Relaxed structures: amorphous Hf0.8Zr0.2O1.22N0.52 on 4H-SiC

The learned potential PET-MAD made the insulator by melting and quenching. DFT then relaxed each cell, the stacks only partly.

A periodic stack with two interfaces, and hydrogen caps where the channel is cut (C120H24Hf28N22O49Si120Zr7), relaxed in r2SCAN:
370
Lattice="9.2284 5.328 0 -9.2284 5.328 0 0 0 43.9118" pbc="T T T"
Si 0.012 0.053 0.041
Si -1.517 2.679 0.02
Si -3.035 5.341 -0.002
Si -1.507 8.029 0.031
Si 1.52 8.002 0.013
Si 1.573 2.657 0.059
C -3.063 1.781 0.615
C -4.583 4.434 0.591
C -1.519 4.45 0.624
C 4.623 4.441 0.589
C -7.67 4.461 0.588
C 1.548 4.453 0.619
C 7.702 4.476 0.619
C -6.106 7.083 0.619
C -3.041 7.122 0.625
C 0.005 7.113 0.642
C 3.073 7.11 0.577
C 0.015 1.795 0.675
Si -3.075 1.776 2.507
Si 0.001 1.779 2.535
Si -7.682 4.446 2.501
Si -4.611 4.438 2.493
Si -1.534 4.441 2.511
Si 1.54 4.446 2.506
Si 4.613 4.439 2.495
Si 7.69 4.449 2.518
Si -6.14 7.094 2.506
Si -3.071 7.107 2.513
Si 0 7.102 2.521
Si 3.074 7.101 2.49
C -1.538 0.888 3.142
C 1.538 0.888 3.142
C -6.152 3.552 3.142
C -3.076 3.552 3.142
C 0 3.552 3.142
C 3.076 3.552 3.142
C 6.152 3.552 3.142
C -4.614 6.216 3.142
C -1.538 6.216 3.142
C 1.538 6.216 3.142
C 4.614 6.216 3.142
C 0 8.88 3.142
Si -1.538 0.888 5.036
Si 1.538 0.888 5.036
Si -6.152 3.552 5.036
Si -3.076 3.552 5.036
Si 0 3.552 5.036
Si 3.076 3.552 5.036
Si 6.152 3.552 5.036
Si -4.614 6.216 5.036
Si -1.538 6.216 5.036
Si 1.538 6.216 5.036
Si 4.614 6.216 5.036
Si 0 8.88 5.036
C -3.076 1.776 5.666
C 0 1.776 5.666
C 3.076 1.776 5.666
C -7.69 4.44 5.666
C -4.614 4.44 5.666
C -1.538 4.44 5.666
C 1.538 4.44 5.666
C 4.614 4.44 5.666
C 7.69 4.44 5.666
C -3.076 7.104 5.666
C 0 7.104 5.666
C 3.076 7.104 5.666
Si -3.076 1.776 7.554
Si 0 1.776 7.554
Si 3.076 1.776 7.554
Si -7.69 4.44 7.554
Si -4.614 4.44 7.554
Si -1.538 4.44 7.554
Si 1.538 4.44 7.554
Si 4.614 4.44 7.554
Si 7.69 4.44 7.554
Si -3.076 7.104 7.554
Si 0 7.104 7.554
Si 3.076 7.104 7.554
C 0 0 8.178
C -4.614 2.664 8.178
C -1.538 2.664 8.178
C 1.538 2.664 8.178
C 4.614 2.664 8.178
C -6.152 5.328 8.178
C -3.076 5.328 8.178
C 0 5.328 8.178
C 3.076 5.328 8.178
C 6.152 5.328 8.178
C -1.538 7.992 8.178
C 1.538 7.992 8.178
Si 0 0 10.071
Si -4.614 2.664 10.071
Si -1.538 2.664 10.071
Si 1.538 2.664 10.071
Si 4.614 2.664 10.071
Si -6.152 5.328 10.071
Si -3.076 5.328 10.071
Si 0 5.328 10.071
Si 3.076 5.328 10.071
Si 6.152 5.328 10.071
Si -1.538 7.992 10.071
Si 1.538 7.992 10.071
C -3.076 1.776 10.702
C 0 1.776 10.702
C 3.076 1.776 10.702
C -7.69 4.44 10.702
C -4.614 4.44 10.702
C -1.538 4.44 10.702
C 1.538 4.44 10.702
C 4.614 4.44 10.702
C 7.69 4.44 10.702
C -3.076 7.104 10.702
C 0 7.104 10.702
C 3.076 7.104 10.702
H -3.076 1.776 11.772
H 0 1.776 11.772
H 3.076 1.776 11.772
H -7.69 4.44 11.772
H -4.614 4.44 11.772
H -1.538 4.44 11.772
H 1.538 4.44 11.772
H 4.614 4.44 11.772
H 7.69 4.44 11.772
H -3.076 7.104 11.772
H 0 7.104 11.772
H 3.076 7.104 11.772
H -3.076 1.776 15.632
H 0 1.776 15.632
H 3.076 1.776 15.632
H -7.69 4.44 15.632
H -4.614 4.44 15.632
H -1.538 4.44 15.632
H 1.538 4.44 15.632
H 4.614 4.44 15.632
H 7.69 4.44 15.632
H -3.076 7.104 15.632
H 0 7.104 15.632
H 3.076 7.104 15.632
C -3.076 1.776 16.702
C 0 1.776 16.702
C 3.076 1.776 16.702
C -7.69 4.44 16.702
C -4.614 4.44 16.702
C -1.538 4.44 16.702
C 1.538 4.44 16.702
C 4.614 4.44 16.702
C 7.69 4.44 16.702
C -3.076 7.104 16.702
C 0 7.104 16.702
C 3.076 7.104 16.702
Si 0 0 17.333
Si -4.614 2.664 17.333
Si -1.538 2.664 17.333
Si 1.538 2.664 17.333
Si 4.614 2.664 17.333
Si -6.152 5.328 17.333
Si -3.076 5.328 17.333
Si 0 5.328 17.333
Si 3.076 5.328 17.333
Si 6.152 5.328 17.333
Si -1.538 7.992 17.333
Si 1.538 7.992 17.333
C 0 0 19.227
C -4.614 2.664 19.227
C -1.538 2.664 19.227
C 1.538 2.664 19.227
C 4.614 2.664 19.227
C -6.152 5.328 19.227
C -3.076 5.328 19.227
C 0 5.328 19.227
C 3.076 5.328 19.227
C 6.152 5.328 19.227
C -1.538 7.992 19.227
C 1.538 7.992 19.227
Si -3.076 1.776 19.85
Si 0 1.776 19.85
Si 3.076 1.776 19.85
Si -7.69 4.44 19.85
Si -4.614 4.44 19.85
Si -1.538 4.44 19.85
Si 1.538 4.44 19.85
Si 4.614 4.44 19.85
Si 7.69 4.44 19.85
Si -3.076 7.104 19.85
Si 0 7.104 19.85
Si 3.076 7.104 19.85
C -3.076 1.776 21.738
C 0 1.776 21.738
C 3.076 1.776 21.738
C -7.69 4.44 21.738
C -4.614 4.44 21.738
C -1.538 4.44 21.738
C 1.538 4.44 21.738
C 4.614 4.44 21.738
C 7.69 4.44 21.738
C -3.076 7.104 21.738
C 0 7.104 21.738
C 3.076 7.104 21.738
Si -1.538 0.888 22.369
Si 1.538 0.888 22.369
Si -6.152 3.552 22.369
Si -3.076 3.552 22.369
Si 0 3.552 22.369
Si 3.076 3.552 22.369
Si 6.152 3.552 22.369
Si -4.614 6.216 22.369
Si -1.538 6.216 22.369
Si 1.538 6.216 22.369
Si 4.614 6.216 22.369
Si 0 8.88 22.369
C -1.538 0.888 24.262
C 1.538 0.888 24.262
C -6.152 3.552 24.262
C -3.076 3.552 24.262
C 0 3.552 24.262
C 3.076 3.552 24.262
C 6.152 3.552 24.262
C -4.614 6.216 24.262
C -1.538 6.216 24.262
C 1.538 6.216 24.262
C 4.614 6.216 24.262
C 0 8.88 24.262
Si 0 1.772 24.89
Si 3.068 1.775 24.906
Si -7.693 4.441 24.9
Si -4.621 4.44 24.915
Si -1.542 4.441 24.895
Si 1.535 4.431 24.893
Si 4.613 4.433 24.878
Si -3.077 7.1 24.888
Si -0.009 7.098 24.905
Si 3.071 7.103 24.873
Si 6.151 7.098 24.883
Si -1.536 9.76 24.9
C -0.019 1.761 26.782
C 3.045 1.769 26.812
C -4.643 4.428 26.84
C -1.56 4.433 26.783
C 1.524 4.418 26.785
C 4.598 4.413 26.757
C -3.096 7.083 26.765
C -0.032 7.081 26.815
C 3.052 7.094 26.755
C 6.14 7.079 26.777
C -1.541 9.737 26.801
C 1.519 9.764 26.794
Si -1.555 2.658 27.347
Si 3.061 5.309 27.336
Si -3.094 5.321 27.443
Si -0.011 5.296 27.439
Si 6.136 5.279 27.406
Si -4.628 7.961 27.37
Si -1.582 7.953 27.436
Si 1.503 7.985 27.374
Si 4.596 7.961 27.363
Si -0.017 10.645 27.419
Si 1.499 2.652 27.452
Si -6.191 5.331 27.488
O -1.585 2.659 29.024
O 3.133 5.354 28.993
O 4.607 7.787 29.034
O -4.569 7.972 29.034
O 1.548 7.955 29.017
O -0.016 0.009 29.088
O 1.339 2.619 29.111
O 0.022 5.155 29.052
N 6.143 5.205 29.13
O -6.324 5.441 29.11
O -3.089 5.424 29.064
O -1.699 7.938 29.1
Hf 6.258 7.007 30.223
Zr 2.905 7.176 30.185
Hf 4.533 4.291 30.272
Hf -0.24 3.679 30.403
Zr -7.641 6.218 30.509
Hf -3.198 6.833 30.507
Zr -1.243 9.523 30.461
O 3.25 5.424 31.43
O 4.759 7.575 31.518
O -1.852 2.779 31.576
N 6.623 5.332 31.565
N 0.807 2.443 31.738
N 4.738 2.857 31.687
O -1.752 7.817 31.745
N 0.288 10.272 31.693
O -0.214 5.006 31.893
O 2.169 7.822 31.918
N -3.327 5.461 32.032
O -6.342 5.629 32.098
Hf -3.383 3.536 32.829
Hf 1.673 9.521 32.959
Hf -0.67 1.237 33.081
Hf 3.643 6.496 33.099
Hf 6.093 3.973 33.167
Hf 0.959 4.045 33.274
Hf -1.913 6.242 33.375
Hf -5.118 6.854 33.403
O -5.205 3.079 33.856
O -2.384 2.118 34.079
O 2.774 2.94 34.131
O 2.155 5.635 34.089
N -3.282 7.501 34.146
N 4.822 5.284 34.19
O 0.54 8.287 34.19
O 7.557 4.877 34.336
O -8.402 5.55 34.298
N 0.093 2.644 34.407
O -2.969 4.632 34.491
N -0.437 5.274 34.593
O -5.77 5.633 34.996
Hf -1.404 3.608 35.543
Zr 0.817 6.665 35.465
Hf -5.109 3.822 35.747
Hf 3.263 4.493 35.729
Hf -0.199 9.562 35.73
Hf 1.527 1.707 35.784
Hf 6.07 6.001 35.812
N 2.605 8.171 36.461
N -3.376 2.709 36.602
N -0.299 7.796 36.811
N 2.836 2.871 36.933
N 4.832 4.846 36.912
O 7.633 5.278 36.865
O -8.227 5.363 36.943
N 1.806 5.502 36.917
N -0.032 2.485 37.027
N -1.431 4.723 37.492
O -3.324 7.22 37.503
Zr 4.538 3.098 38.089
Hf 0.693 4.206 38.078
Hf -1.482 6.718 38.056
Hf -0.402 0.785 38.298
Hf 1.982 7.282 38.266
Zr -2.721 3.455 38.441
N 0.339 6.046 39.175
O 3.575 6.97 39.398
O -1.362 2.323 39.454
O -3.933 4.599 39.492
O 7.743 4.865 39.658
O 1.146 8.506 39.745
O 1.345 3.449 39.846
O -5.317 7.299 39.807
O 0.936 0.727 39.871
O 4.844 4.388 39.992
O -1.975 7.343 39.994
Hf 6.664 3.85 40.83
Zr -0.042 6.945 40.942
Hf -4.416 5.859 40.962
Hf 4.449 6.285 41.038
Hf 0.06 2.194 41.099
Hf 3.008 3.403 41.066
Hf -7.741 4.569 41.147
N -6.026 5.21 42.052
N 3.125 5.256 42.094
O 6.125 5.323 42.219
O 4.65 7.83 42.244
O -4.536 7.902 42.222
O 0.06 0.182 42.273
N 1.642 2.609 42.286
O -1.416 2.652 42.312
O -3.033 5.44 42.287
O -0.012 5.466 42.264
O 1.335 8.091 42.267
O -1.433 8.178 42.294
Si -6.098 5.315 43.818
Si 3.069 5.323 43.835
Si -4.594 2.658 43.875
Si 0.009 5.338 43.901
Si 6.158 5.346 43.902
Si -4.576 7.978 43.904

A periodic stack with two interfaces, and hydrogen caps where the channel is cut (C120H24Hf28N22O49Si120Zr7), relaxed in r2SCAN:
370
Lattice="9.2284 5.328 0 -9.2284 5.328 0 0 0 43.5474" pbc="T T T"
Si -6.143 5.327 0.021
Si -3.077 5.345 0.023
Si 6.166 5.327 0.021
Si 1.534 8.002 -0.003
Si 4.597 7.982 0.018
C 0.005 1.779 0.599
C 3.072 1.784 0.606
C -7.684 4.438 0.637
C -4.605 4.437 0.621
C -1.534 4.436 0.598
C 1.546 4.433 0.623
C 4.619 4.443 0.592
C -3.08 7.111 0.637
C -0.002 7.098 0.594
C 3.058 7.092 0.605
C 6.142 7.096 0.634
C -1.527 9.771 0.617
Si 0.001 1.776 2.501
Si 3.073 1.778 2.507
Si -4.611 4.438 2.515
Si -1.535 4.438 2.503
Si 1.538 4.438 2.513
Si 4.615 4.441 2.502
Si -3.075 7.106 2.516
Si -0.002 7.101 2.501
Si 3.071 7.099 2.506
Si 6.152 7.102 2.517
Si -1.535 9.768 2.509
Si 1.537 9.767 2.517
C -1.538 0.888 3.142
C 1.538 0.888 3.142
C -6.152 3.552 3.142
C -3.076 3.552 3.142
C 0 3.552 3.142
C 3.076 3.552 3.142
C 6.152 3.552 3.142
C -4.614 6.216 3.142
C -1.538 6.216 3.142
C 1.538 6.216 3.142
C 4.614 6.216 3.142
C 0 8.88 3.142
Si -1.538 0.888 5.036
Si 1.538 0.888 5.036
Si -6.152 3.552 5.036
Si -3.076 3.552 5.036
Si 0 3.552 5.036
Si 3.076 3.552 5.036
Si 6.152 3.552 5.036
Si -4.614 6.216 5.036
Si -1.538 6.216 5.036
Si 1.538 6.216 5.036
Si 4.614 6.216 5.036
Si 0 8.88 5.036
C -3.076 1.776 5.666
C 0 1.776 5.666
C 3.076 1.776 5.666
C -7.69 4.44 5.666
C -4.614 4.44 5.666
C -1.538 4.44 5.666
C 1.538 4.44 5.666
C 4.614 4.44 5.666
C 7.69 4.44 5.666
C -3.076 7.104 5.666
C 0 7.104 5.666
C 3.076 7.104 5.666
Si -3.076 1.776 7.554
Si 0 1.776 7.554
Si 3.076 1.776 7.554
Si -7.69 4.44 7.554
Si -4.614 4.44 7.554
Si -1.538 4.44 7.554
Si 1.538 4.44 7.554
Si 4.614 4.44 7.554
Si 7.69 4.44 7.554
Si -3.076 7.104 7.554
Si 0 7.104 7.554
Si 3.076 7.104 7.554
C 0 0 8.178
C -4.614 2.664 8.178
C -1.538 2.664 8.178
C 1.538 2.664 8.178
C 4.614 2.664 8.178
C -6.152 5.328 8.178
C -3.076 5.328 8.178
C 0 5.328 8.178
C 3.076 5.328 8.178
C 6.152 5.328 8.178
C -1.538 7.992 8.178
C 1.538 7.992 8.178
Si 0 0 10.071
Si -4.614 2.664 10.071
Si -1.538 2.664 10.071
Si 1.538 2.664 10.071
Si 4.614 2.664 10.071
Si -6.152 5.328 10.071
Si -3.076 5.328 10.071
Si 0 5.328 10.071
Si 3.076 5.328 10.071
Si 6.152 5.328 10.071
Si -1.538 7.992 10.071
Si 1.538 7.992 10.071
C -3.076 1.776 10.702
C 0 1.776 10.702
C 3.076 1.776 10.702
C -7.69 4.44 10.702
C -4.614 4.44 10.702
C -1.538 4.44 10.702
C 1.538 4.44 10.702
C 4.614 4.44 10.702
C 7.69 4.44 10.702
C -3.076 7.104 10.702
C 0 7.104 10.702
C 3.076 7.104 10.702
H -3.076 1.776 11.772
H 0 1.776 11.772
H 3.076 1.776 11.772
H -7.69 4.44 11.772
H -4.614 4.44 11.772
H -1.538 4.44 11.772
H 1.538 4.44 11.772
H 4.614 4.44 11.772
H 7.69 4.44 11.772
H -3.076 7.104 11.772
H 0 7.104 11.772
H 3.076 7.104 11.772
H -3.076 1.776 15.632
H 0 1.776 15.632
H 3.076 1.776 15.632
H -7.69 4.44 15.632
H -4.614 4.44 15.632
H -1.538 4.44 15.632
H 1.538 4.44 15.632
H 4.614 4.44 15.632
H 7.69 4.44 15.632
H -3.076 7.104 15.632
H 0 7.104 15.632
H 3.076 7.104 15.632
C -3.076 1.776 16.702
C 0 1.776 16.702
C 3.076 1.776 16.702
C -7.69 4.44 16.702
C -4.614 4.44 16.702
C -1.538 4.44 16.702
C 1.538 4.44 16.702
C 4.614 4.44 16.702
C 7.69 4.44 16.702
C -3.076 7.104 16.702
C 0 7.104 16.702
C 3.076 7.104 16.702
Si 0 0 17.333
Si -4.614 2.664 17.333
Si -1.538 2.664 17.333
Si 1.538 2.664 17.333
Si 4.614 2.664 17.333
Si -6.152 5.328 17.333
Si -3.076 5.328 17.333
Si 0 5.328 17.333
Si 3.076 5.328 17.333
Si 6.152 5.328 17.333
Si -1.538 7.992 17.333
Si 1.538 7.992 17.333
C 0 0 19.227
C -4.614 2.664 19.227
C -1.538 2.664 19.227
C 1.538 2.664 19.227
C 4.614 2.664 19.227
C -6.152 5.328 19.227
C -3.076 5.328 19.227
C 0 5.328 19.227
C 3.076 5.328 19.227
C 6.152 5.328 19.227
C -1.538 7.992 19.227
C 1.538 7.992 19.227
Si -3.076 1.776 19.85
Si 0 1.776 19.85
Si 3.076 1.776 19.85
Si -7.69 4.44 19.85
Si -4.614 4.44 19.85
Si -1.538 4.44 19.85
Si 1.538 4.44 19.85
Si 4.614 4.44 19.85
Si 7.69 4.44 19.85
Si -3.076 7.104 19.85
Si 0 7.104 19.85
Si 3.076 7.104 19.85
C -3.076 1.776 21.738
C 0 1.776 21.738
C 3.076 1.776 21.738
C -7.69 4.44 21.738
C -4.614 4.44 21.738
C -1.538 4.44 21.738
C 1.538 4.44 21.738
C 4.614 4.44 21.738
C 7.69 4.44 21.738
C -3.076 7.104 21.738
C 0 7.104 21.738
C 3.076 7.104 21.738
Si -1.538 0.888 22.368
Si 1.538 0.888 22.368
Si -6.152 3.552 22.368
Si -3.076 3.552 22.368
Si 0 3.552 22.368
Si 3.076 3.552 22.368
Si 6.152 3.552 22.368
Si -4.614 6.216 22.368
Si -1.538 6.216 22.368
Si 1.538 6.216 22.368
Si 4.614 6.216 22.368
Si 0 8.88 22.368
C -1.538 0.888 24.262
C 1.538 0.888 24.262
C -6.152 3.552 24.262
C -3.076 3.552 24.262
C 0 3.552 24.262
C 3.076 3.552 24.262
C 6.152 3.552 24.262
C -4.614 6.216 24.262
C -1.538 6.216 24.262
C 1.538 6.216 24.262
C 4.614 6.216 24.262
C 0 8.88 24.262
Si -3.074 1.779 24.882
Si 0.002 1.778 24.898
Si 3.07 1.773 24.904
Si -7.69 4.444 24.894
Si -4.617 4.444 24.886
Si -1.535 4.443 24.908
Si 1.533 4.435 24.904
Si 4.616 4.434 24.887
Si -3.074 7.104 24.908
Si -0.003 7.1 24.89
Si 3.078 7.1 24.893
Si -1.534 9.762 24.901
C -3.071 1.788 26.766
C 0 1.785 26.78
C 3.058 1.768 26.813
C -7.69 4.445 26.791
C 1.524 4.432 26.811
C 4.625 4.426 26.76
C -4.62 4.452 26.771
C -1.536 4.45 26.816
C -3.071 7.096 26.805
C -0.002 7.097 26.779
C 3.08 7.098 26.803
C -1.525 9.755 26.792
Si -4.592 2.683 27.358
Si -1.535 2.666 27.413
Si 1.519 2.659 27.442
Si -6.153 5.321 27.416
Si -3.083 5.324 27.435
Si -0.004 5.338 27.443
Si 3.088 5.286 27.41
Si 6.172 5.332 27.352
Si -4.612 7.973 27.434
Si -1.535 7.979 27.445
Si 1.519 7.996 27.351
Si -0.009 0.018 27.451
O -1.502 2.626 29.038
O -4.629 2.777 29.027
O 6.168 5.343 28.981
O 1.51 8.016 29.032
N 0.076 0.094 29.141
N 4.525 2.631 29.139
O 1.498 2.685 29.15
O -3.184 5.226 29.06
N 3.107 5.222 29.129
O -6.144 5.297 29.129
O 0.051 5.407 29.122
O -1.447 7.846 29.076
Zr 4.897 4.372 30.11
Hf 3.143 7.044 30.094
Hf -0.471 1.687 30.427
Hf -6.067 7.124 30.44
Hf 1.326 9.743 30.355
Hf -4.324 4.408 30.466
Hf 1.458 4.448 30.541
Hf -0.491 6.918 30.563
N 1.449 6.375 31.342
N 3.124 8.79 31.251
N 1.432 0.842 31.454
N 3.094 3.543 31.485
O -0.164 8.777 31.484
N 0.003 3.451 31.628
O -4.664 6.13 31.551
N 4.353 6.128 31.634
O 7.457 6.138 31.692
O -3.023 3.65 31.798
O 5.829 3.548 31.896
O -1.731 6.104 31.938
Zr 5.782 7.152 32.756
Zr -1.694 9.554 32.777
Hf -1.313 4.216 32.862
Hf 2.547 7.639 32.934
Hf 4.087 4.488 33.066
Hf -3.376 6.948 33.141
Zr -7.831 6.024 33.479
O -6.894 4.334 33.625
O -1.744 2.529 33.997
O 4.41 2.805 34.108
N 5.915 5.52 34.102
N 4.26 7.899 34.13
N -1.846 7.997 34.112
O 8.9 5.177 34.167
O 2.805 5.535 34.189
O 0.994 7.533 34.261
N -3.694 5.558 34.618
O -0.627 4.973 34.661
O -6.715 6.552 35.04
Zr -5.464 4.489 35.15
Hf 1.018 5.889 35.326
Hf 7.464 6.295 35.333
Hf -0.3 8.69 35.599
Hf 4.335 6.557 35.773
Hf -2.135 6.038 36.045
Hf -5.095 7.703 36.121
O 4.555 4.451 36.5
O 7.605 4.545 36.566
N -0.224 6.93 36.604
N 1.365 9.521 36.614
O -0.224 1.755 36.729
O -5.258 3.089 36.729
O 2.504 6.304 36.696
N 6.189 6.779 36.868
O -3.277 7.414 36.906
O -5.446 5.664 36.966
O -2.429 4.392 37.205
O 2.568 2.64 37.3
Hf -7.611 6.225 37.317
Hf 5.978 4.759 37.81
Zr 1.913 7.923 37.822
Hf -1.593 2.678 37.954
Hf -4.549 4.395 38.343
O 4.874 5.836 39.196
N 3.079 8.865 39.233
O -7.865 6.077 39.351
O -2.881 8.842 39.44
O -3.054 3.311 39.458
N -0.153 3.484 39.458
O -4.466 5.98 39.469
O 1.425 6.22 39.464
O 7.607 6.256 39.484
O 0.156 8.86 39.61
O -1.627 6.22 39.747
Hf -3.37 7.156 40.55
Hf -7.315 4.452 40.619
Hf 1.64 4.583 40.567
Zr 5.631 6.931 40.599
Hf -0.031 7.093 40.605
Hf 0.07 1.799 40.664
Hf -1.658 4.376 40.683
Hf -1.479 9.762 40.666
N -1.605 2.611 41.79
O 1.482 2.754 41.837
N -9.156 5.328 41.782
N 0.095 5.274 41.757
N -1.582 8.032 41.791
O 2.989 5.205 41.872
O -6.161 5.284 41.948
O -3.01 5.429 41.913
O 6.258 5.357 41.883
O -4.578 7.936 41.906
O 4.554 7.881 41.939
O 1.454 8.078 41.878
Si -1.559 2.644 43.511
Si 1.543 2.671 43.538
Si -9.206 5.326 43.518
Si 0.021 5.312 43.523
Si 3.074 5.312 43.515
Si -4.614 7.988 43.529
Si -1.551 7.995 43.521
